Relaxed structures from a DFT study of BuSH adsorbed on amorphous Si3N4 with 4.3 NH2 and 4.3 NH per nm²

They can include metastable forms and reference structures, such as a clean host or a free molecule. Learned potentials proposed many of the starting structures, and made any amorphous part.

A slab (C4H38N46SSi31), relaxed in r2SCAN+rVV10 with the first 39 atoms held:
120
Lattice="10.7284 0 0 0.5929 10.8538 0 0 0 30" pbc="T T F"
H 2.188 4.547 5
H 5.754 2.33 5.18
H 10.494 4.261 5.169
H 3.997 7.335 5.398
H 6.981 8.052 5.417
H 3.483 2.948 5.589
H 6.258 10.457 5.727
H 5.228 4.859 5.786
Si 1.007 4.577 5.898
H 1.956 8.568 6.009
H 10.335 1.802 6.179
N 3.734 6.919 6.282
Si 5.192 1.868 6.478
N 3.711 2.662 6.536
N 8.811 6.255 6.483
H 2.967 10.382 6.474
N 5.474 0.144 6.553
H 8.732 0.884 6.606
H 11.187 8.916 6.608
N 0.959 6.191 6.706
Si 7.428 7.49 6.714
N 8.138 0.096 6.828
Si 4.791 5.75 6.882
Si 2.231 7.385 6.867
N 10.335 8.554 7.019
N 1.193 3.546 7.276
Si 10.277 6.88 7.401
N 3.258 10.443 7.433
Si 10.619 2.415 7.501
N 6.178 6.616 7.522
Si 6.697 0.455 7.707
N 6.376 2.136 7.84
Si 2.889 3.427 7.774
Si 9.291 9.658 7.783
Si 8.696 4.95 7.914
N 7.897 8.588 7.904
N 9.094 3.269 7.985
N 3.942 4.813 8.137
N 2.371 7.853 8.543
Si 2.264 0.795 8.617
N 0.542 1.141 8.562
Si 3.486 9.26 8.63
Si 7.494 3.03 8.84
N 9.802 5.962 8.786
N 7.274 4.742 8.892
N 3.078 2.264 9.001
N 4.979 8.626 8.997
Si 6.637 8.919 9.038
Si 6.422 6.201 9.216
N 7.1 10.532 9.341
N 9.644 10.53 9.31
Si 3.919 5.095 9.821
N 3.428 10.558 9.809
Si 10.524 0.273 9.895
Si 1.967 7.068 10.1
N 7.023 7.595 10.107
N 5.009 6.282 10.24
N 2.294 5.344 10.269
Si 10.036 5.745 10.447
N 7.782 2.463 10.462
Si 8.424 10.34 10.504
Si 3.656 2.448 10.626
N 4.635 3.795 10.607
Si 4.71 7.942 10.617
N 0.966 9.683 10.597
N 10.525 4.11 10.819
N 0.385 7.052 10.758
N 3.036 7.994 11.139
N 4.739 1.266 11.241
N 10.479 1.358 11.27
Si 9.425 2.774 11.278
Si 4.377 10.704 11.266
Si 1.456 4.255 11.376
Si 10.638 8.579 11.407
N 8.965 8.863 11.352
H 5.062 4.055 11.489
N 8.73 6.028 11.513
Si 7.922 7.514 11.545
Si 6.447 1.773 11.551
N 2.225 2.701 11.589
N 5.25 9.274 11.599
Si 2.143 9.37 11.826
N 7.38 0.383 11.892
Si 1.265 1.4 12.229
H 8.575 5.319 12.223
N 2.937 10.834 12.314
H 5.828 9.131 12.422
H 7.877 10.68 12.728
N 6.197 2.806 12.887
N 8.994 3.226 12.898
N 1.56 4.987 12.95
N 0.854 8.82 12.863
H 1.113 5.892 13.034
N 7.057 7.67 13.035
H 6.809 3.558 13.155
H 6.401 6.925 13.269
H 8.466 2.531 13.413
H 5.309 2.815 13.361
H 9.835 3.416 13.434
H 3.445 5.385 13.64
H 0.958 8.151 13.611
H 1.279 4.386 13.716
N 0.778 1.833 13.834
H 7.658 7.828 13.834
H 4.002 7.932 13.798
H 10.717 1.296 14.174
S 4.555 5.671 14.39
H 1.529 1.735 14.508
C 4.112 7.404 14.749
H 2.572 9.603 14.93
H 2.019 7.106 15.111
H 4.987 7.828 15.249
C 2.874 7.579 15.611
C 2.578 9.054 15.878
H 11.147 8.915 15.982
H 3.396 9.476 16.472
H 3 7.04 16.555
C 1.252 9.266 16.595
H 1.079 10.322 16.81
H 1.222 8.724 17.544

A slab (C4H38N46SSi31), relaxed in r2SCAN+rVV10 with the first 39 atoms held:
120
Lattice="10.7284 0 0 0.5929 10.8538 0 0 0 30" pbc="T T F"
H 2.188 4.547 5
H 5.754 2.33 5.18
H 10.494 4.261 5.169
H 3.997 7.335 5.398
H 6.981 8.052 5.417
H 3.483 2.948 5.589
H 6.258 10.457 5.727
H 5.228 4.859 5.786
Si 1.007 4.577 5.898
H 1.956 8.568 6.009
H 10.335 1.802 6.179
N 3.734 6.919 6.282
Si 5.192 1.868 6.478
N 3.711 2.662 6.536
N 8.811 6.255 6.483
H 2.967 10.382 6.474
N 5.474 0.144 6.553
H 8.732 0.884 6.606
H 11.187 8.916 6.608
N 0.959 6.191 6.706
Si 7.428 7.49 6.714
N 8.138 0.096 6.828
Si 4.791 5.75 6.882
Si 2.231 7.385 6.867
N 10.335 8.554 7.019
N 1.193 3.546 7.276
Si 10.277 6.88 7.401
N 3.258 10.443 7.433
Si 10.619 2.415 7.501
N 6.178 6.616 7.522
Si 6.697 0.455 7.707
N 6.376 2.136 7.84
Si 2.889 3.427 7.774
Si 9.291 9.658 7.783
Si 8.696 4.95 7.914
N 7.897 8.588 7.904
N 9.094 3.269 7.985
N 3.942 4.813 8.137
N 2.371 7.853 8.543
Si 2.262 0.795 8.614
N 0.54 1.138 8.56
Si 3.486 9.259 8.626
Si 7.495 3.03 8.838
N 9.8 5.964 8.787
N 7.274 4.741 8.892
N 3.075 2.262 9
N 4.981 8.624 8.992
Si 6.638 8.919 9.038
Si 6.423 6.2 9.216
N 7.101 10.532 9.343
N 9.645 10.525 9.313
Si 3.916 5.096 9.824
N 3.427 10.558 9.804
Si 10.525 0.271 9.895
Si 1.967 7.067 10.102
N 7.027 7.595 10.106
N 5.012 6.281 10.246
N 2.291 5.345 10.27
Si 10.038 5.744 10.447
N 7.785 2.462 10.459
Si 8.425 10.344 10.509
Si 3.648 2.451 10.627
N 4.629 3.793 10.601
Si 4.711 7.943 10.611
N 0.969 9.685 10.607
N 10.525 4.111 10.816
N 11.112 7.055 10.761
N 3.041 7.994 11.139
N 4.739 1.272 11.244
Si 4.384 10.707 11.249
N 10.476 1.357 11.267
Si 9.432 2.777 11.272
Si 1.458 4.261 11.396
Si 10.641 8.579 11.417
N 8.966 8.868 11.363
Si 6.448 1.781 11.546
H 5.078 4.021 11.484
N 8.727 6.026 11.51
Si 7.927 7.515 11.542
N 2.219 2.697 11.589
N 5.259 9.28 11.584
Si 2.15 9.366 11.831
N 7.378 0.39 11.898
Si 1.259 1.401 12.232
H 8.583 5.329 12.232
N 2.947 10.834 12.308
H 5.847 9.148 12.4
H 7.855 10.682 12.73
N 6.19 2.879 12.831
N 9.011 3.209 12.905
N 0.865 8.816 12.873
N 1.555 4.969 12.96
N 7.064 7.681 13.034
H 1.151 5.885 13.093
H 6.923 3.471 13.189
H 6.405 6.961 13.302
H 8.577 2.455 13.427
H 9.857 3.458 13.411
H 5.407 2.757 13.453
H 4.351 6.063 13.577
H 0.974 8.133 13.61
H 1.366 4.361 13.746
N 0.778 1.804 13.841
H 7.638 7.914 13.833
H 4.31 8.606 13.974
H 3.525 0.421 14.131
H 10.693 1.292 14.16
H 1.517 1.67 14.526
C 4.332 5.951 14.666
H 3.868 4.986 14.868
H 2.536 7.1 14.912
H 5.359 5.919 15.044
C 4.218 8.446 15.054
H 2.474 9.727 15.225
C 3.558 7.095 15.309
H 5.24 8.434 15.447
S 3.757 0.354 15.462
C 3.47 9.62 15.664
H 3.469 6.927 16.388
H 3.349 9.492 16.742

A slab (C4H38N46SSi31), relaxed in r2SCAN+rVV10 with the first 39 atoms held:
120
Lattice="10.7284 0 0 0.5929 10.8538 0 0 0 30" pbc="T T F"
H 2.188 4.547 5
H 5.754 2.33 5.18
H 10.494 4.261 5.169
H 3.997 7.335 5.398
H 6.981 8.052 5.417
H 3.483 2.948 5.589
H 6.258 10.457 5.727
H 5.228 4.859 5.786
Si 1.007 4.577 5.898
H 1.956 8.568 6.009
H 10.335 1.802 6.179
N 3.734 6.919 6.282
Si 5.192 1.868 6.478
N 3.711 2.662 6.536
N 8.811 6.255 6.483
H 2.967 10.382 6.474
N 5.474 0.144 6.553
H 8.732 0.884 6.606
H 11.187 8.916 6.608
N 0.959 6.191 6.706
Si 7.428 7.49 6.714
N 8.138 0.096 6.828
Si 4.791 5.75 6.882
Si 2.231 7.385 6.867
N 10.335 8.554 7.019
N 1.193 3.546 7.276
Si 10.277 6.88 7.401
N 3.258 10.443 7.433
Si 10.619 2.415 7.501
N 6.178 6.616 7.522
Si 6.697 0.455 7.707
N 6.376 2.136 7.84
Si 2.889 3.427 7.774
Si 9.291 9.658 7.783
Si 8.696 4.95 7.914
N 7.897 8.588 7.904
N 9.094 3.269 7.985
N 3.942 4.813 8.137
N 2.371 7.853 8.543
Si 2.265 0.795 8.617
N 0.544 1.142 8.561
Si 3.487 9.26 8.629
Si 7.494 3.03 8.84
N 9.801 5.963 8.787
N 7.275 4.742 8.894
N 3.08 2.262 8.999
N 4.979 8.623 8.996
Si 6.636 8.919 9.037
Si 6.421 6.201 9.217
N 7.101 10.532 9.341
N 9.645 10.535 9.307
Si 3.919 5.094 9.822
N 3.43 10.559 9.808
Si 10.526 0.272 9.893
Si 1.968 7.068 10.1
N 7.019 7.597 10.11
N 5.008 6.281 10.241
N 2.293 5.343 10.27
Si 10.035 5.745 10.449
N 7.783 2.461 10.462
Si 8.426 10.344 10.502
Si 3.657 2.446 10.624
N 4.634 3.792 10.603
Si 4.712 7.94 10.619
N 0.97 9.682 10.592
N 10.522 4.11 10.819
N 0.386 7.051 10.761
N 3.036 7.994 11.14
N 4.741 1.266 11.245
N 10.479 1.355 11.27
Si 9.427 2.772 11.276
N 8.968 8.866 11.34
Si 4.379 10.704 11.266
Si 1.456 4.251 11.375
Si 10.639 8.581 11.403
H 5.084 4.036 11.479
N 8.73 6.033 11.516
Si 7.924 7.52 11.545
Si 6.448 1.773 11.551
N 2.224 2.695 11.581
N 5.247 9.274 11.601
Si 2.144 9.371 11.825
N 7.382 0.383 11.895
Si 1.266 1.398 12.227
H 8.567 5.326 12.225
N 2.939 10.833 12.313
H 5.869 9.143 12.394
H 7.868 10.67 12.723
N 6.192 2.836 12.863
N 9.001 3.211 12.903
N 0.848 8.831 12.861
N 1.569 4.959 12.954
N 7.072 7.705 13.036
H 1.149 5.873 13.065
H 6.864 3.511 13.188
H 6.37 7.009 13.283
H 8.519 2.483 13.419
H 5.351 2.782 13.413
H 9.844 3.429 13.426
H 3.644 5.101 13.545
H 0.932 8.182 13.629
H 1.296 4.347 13.714
N 0.791 1.832 13.836
H 2.976 7.359 13.826
H 7.676 7.85 13.836
H 10.732 1.295 14.182
S 4.573 5.684 14.349
H 4.941 8.656 14.449
H 1.551 1.722 14.499
C 3.495 7.106 14.751
H 2.635 9.645 14.896
H 4.025 0.242 15.084
C 4.283 8.305 15.25
H 2.761 6.789 15.495
C 3.363 9.442 15.688
C 4.133 10.72 15.99
H 4.931 8.012 16.085
H 2.882 0.652 16.369
H 2.793 9.128 16.569
H 4.908 10.551 16.741

A slab (C4H38N46SSi31), relaxed in r2SCAN+rVV10 with the first 39 atoms held:
120
Lattice="10.7284 0 0 0.5929 10.8538 0 0 0 30" pbc="T T F"
H 2.188 4.547 5
H 5.754 2.33 5.18
H 10.494 4.261 5.169
H 3.997 7.335 5.398
H 6.981 8.052 5.417
H 3.483 2.948 5.589
H 6.258 10.457 5.727
H 5.228 4.859 5.786
Si 1.007 4.577 5.898
H 1.956 8.568 6.009
H 10.335 1.802 6.179
N 3.734 6.919 6.282
Si 5.192 1.868 6.478
N 3.711 2.662 6.536
N 8.811 6.255 6.483
H 2.967 10.382 6.474
N 5.474 0.144 6.553
H 8.732 0.884 6.606
H 11.187 8.916 6.608
N 0.959 6.191 6.706
Si 7.428 7.49 6.714
N 8.138 0.096 6.828
Si 4.791 5.75 6.882
Si 2.231 7.385 6.867
N 10.335 8.554 7.019
N 1.193 3.546 7.276
Si 10.277 6.88 7.401
N 3.258 10.443 7.433
Si 10.619 2.415 7.501
N 6.178 6.616 7.522
Si 6.697 0.455 7.707
N 6.376 2.136 7.84
Si 2.889 3.427 7.774
Si 9.291 9.658 7.783
Si 8.696 4.95 7.914
N 7.897 8.588 7.904
N 9.094 3.269 7.985
N 3.942 4.813 8.137
N 2.371 7.853 8.543
Si 2.258 0.794 8.616
N 0.535 1.137 8.565
Si 3.484 9.261 8.629
Si 7.499 3.027 8.838
N 9.805 5.957 8.787
N 7.274 4.739 8.892
N 3.076 2.259 8.994
N 4.978 8.627 9.003
Si 6.638 8.914 9.038
Si 6.423 6.197 9.215
N 7.097 10.528 9.341
N 9.641 10.518 9.322
Si 3.914 5.102 9.822
N 3.423 10.558 9.807
Si 10.523 0.267 9.904
Si 1.959 7.073 10.103
N 7.045 7.584 10.089
N 5.012 6.287 10.25
N 2.289 5.351 10.267
Si 10.044 5.739 10.449
N 7.794 2.453 10.457
Si 8.415 10.341 10.511
Si 3.648 2.451 10.618
N 4.629 3.794 10.591
Si 4.693 7.946 10.616
N 0.959 9.679 10.612
N 10.533 4.111 10.833
N 11.104 7.06 10.758
N 3.029 7.997 11.147
N 4.737 1.272 11.239
N 10.479 1.35 11.28
Si 9.44 2.772 11.282
Si 4.373 10.708 11.26
Si 1.472 4.263 11.401
Si 10.627 8.577 11.426
N 8.944 8.866 11.393
Si 6.443 1.786 11.531
H 5.082 4.024 11.47
N 8.735 6.02 11.512
Si 7.912 7.497 11.539
N 2.223 2.694 11.576
N 5.268 9.28 11.584
Si 2.138 9.371 11.843
N 7.367 0.394 11.903
Si 1.27 1.404 12.24
H 8.576 5.318 12.225
N 2.942 10.833 12.315
H 5.719 9.108 12.476
H 7.708 10.63 12.664
N 6.196 2.893 12.811
N 9.01 3.187 12.918
N 0.848 8.824 12.88
N 1.62 4.981 12.956
N 6.994 7.566 13.016
H 1.321 5.938 13.071
H 6.319 6.82 13.146
H 6.95 3.457 13.175
H 8.65 2.392 13.44
H 5.38 2.831 13.397
H 9.851 3.475 13.409
H 0.937 8.187 13.658
N 0.815 1.865 13.839
H 1.368 4.41 13.751
H 7.571 7.611 13.847
H 9.472 10.333 13.941
H 10.754 1.366 14.242
H 4.57 0.564 14.366
H 6.861 9.641 14.445
H 1.586 1.806 14.494
H 4.388 9.021 14.546
H 7.049 1.227 14.572
S 9.494 10.684 15.242
H 3.237 10.141 15.26
C 6.716 10.274 15.326
C 5.299 10.841 15.29
C 7.203 0.49 15.364
C 4.247 9.741 15.357
H 4.567 0.69 16.12
H 6.834 9.611 16.19
H 7.183 1.03 16.314
H 4.314 9.195 16.302
